Relaxed crystal structures

Mg2FeSnO6 (R3), relaxed in r2SCAN+U:
{"group": "R3", "cell": {"a": 5.153, "c": 27.744}, "sites": [["Fe", "3a", 0, 0, 0.0745], ["Fe", "3a", 0, 0, 0.4231], ["Sn", "3a", 0, 0, 0.5733], ["Sn", "3a", 0, 0, 0.9265], ["Mg", "3a", 0, 0, 0.1761], ["Mg", "3a", 0, 0, 0.3239], ["Mg", "3a", 0, 0, 0.6808], ["Mg", "3a", 0, 0, 0.8191], ["O", "9b", 0.6686, 0.9632, 0.1224], ["O", "9b", 0.2966, 0.0105, 0.3788], ["O", "9b", 0.6982, -0.0046, 0.6259], ["O", "9b", 0.3, -0.0009, 0.8748]]}
